Relaxed point defects in Rh2S3 (Pbcn)

Each is one defect in a periodic cell, named by the atoms that it adds and removes. Nearby atoms may have rearranged, and its site needn't be the most stable one. Unless it was free, the lattice is the bulk crystal's, which may come from another functional.

One Rh vacancy (Rh31S48), relaxed in r2SCAN:
79
Lattice="0 -12.0106 0 8.5137 6.0053 6.1627 -8.5137 -6.0053 6.1627" pbc="T T T"
S 0.018 -6.325 1.526
S 0.135 -0.324 1.583
S 1.308 -9.61 2.398
S 2.968 -6.673 2.416
S 1.284 -3.669 2.433
S 2.961 -0.661 2.406
Rh -0.818 -10.546 2.746
Rh -3.35 -13.512 2.884
Rh -3.324 -7.506 2.863
Rh -0.907 -4.5 2.884
Rh 0.924 -7.534 3.301
Rh 3.333 -4.522 3.268
Rh 0.887 -1.559 3.324
Rh 3.319 1.5 3.262
S -2.937 -11.363 3.714
S -1.267 -8.387 3.695
S -2.955 -5.361 3.718
S -1.291 -2.36 3.755
S -4.259 -14.742 4.615
S 0.011 -11.699 4.596
S -4.225 -8.722 4.61
S 4.251 -8.726 4.611
S -0.015 -5.712 4.639
S 4.224 -2.718 4.601
S -7.18 -14.392 5.475
S -5.532 -11.339 5.511
S 1.288 -8.359 5.53
S -7.23 -8.299 5.486
S -5.52 -5.352 5.475
S 2.916 -5.363 5.503
S 1.29 -2.344 5.544
S 2.976 0.659 5.505
Rh -3.341 -4.532 5.941
Rh 7.656 -1.602 5.908
Rh 5.172 1.493 5.941
Rh -3.328 -10.524 5.965
Rh -0.906 -7.525 5.974
Rh 5.086 -4.513 5.953
Rh -0.917 -1.498 5.981
Rh 7.63 4.602 6.003
Rh -5.178 -13.495 6.338
Rh -5.155 -7.5 6.312
Rh -7.599 -10.474 6.356
Rh 0.909 -10.508 6.385
Rh 3.344 -7.511 6.357
Rh 0.885 -4.48 6.384
Rh 3.357 -1.494 6.355
S 7.177 -3.816 6.574
S -2.968 -12.67 6.814
S -2.971 -6.672 6.797
S 5.541 -6.659 6.834
S -1.292 -3.641 6.839
S 5.572 -0.679 6.784
S 7.244 2.38 6.786
S -1.27 -9.69 6.861
S -4.263 -9.306 7.696
S -0.009 -6.286 7.701
S -4.271 -3.296 7.678
S 4.26 -3.285 7.703
S 0.014 -0.287 7.735
S 4.261 2.708 7.693
S 1.297 -9.686 8.64
S 2.974 -6.664 8.595
S 1.293 -3.679 8.636
S 2.989 -0.684 8.576
Rh -3.353 -13.503 9.031
Rh -3.357 -7.5 9.027
Rh -0.91 -4.495 9.069
Rh -0.878 -10.5 9.193
Rh 0.919 -1.562 9.378
Rh 3.36 1.462 9.435
Rh 0.931 -7.492 9.451
Rh 3.358 -4.505 9.45
S -2.988 -11.367 9.912
S -1.279 -8.329 9.864
S -2.972 -5.346 9.879
S -1.281 -2.29 9.907
S 0.019 -5.724 10.8
S -0.184 -11.195 11.324
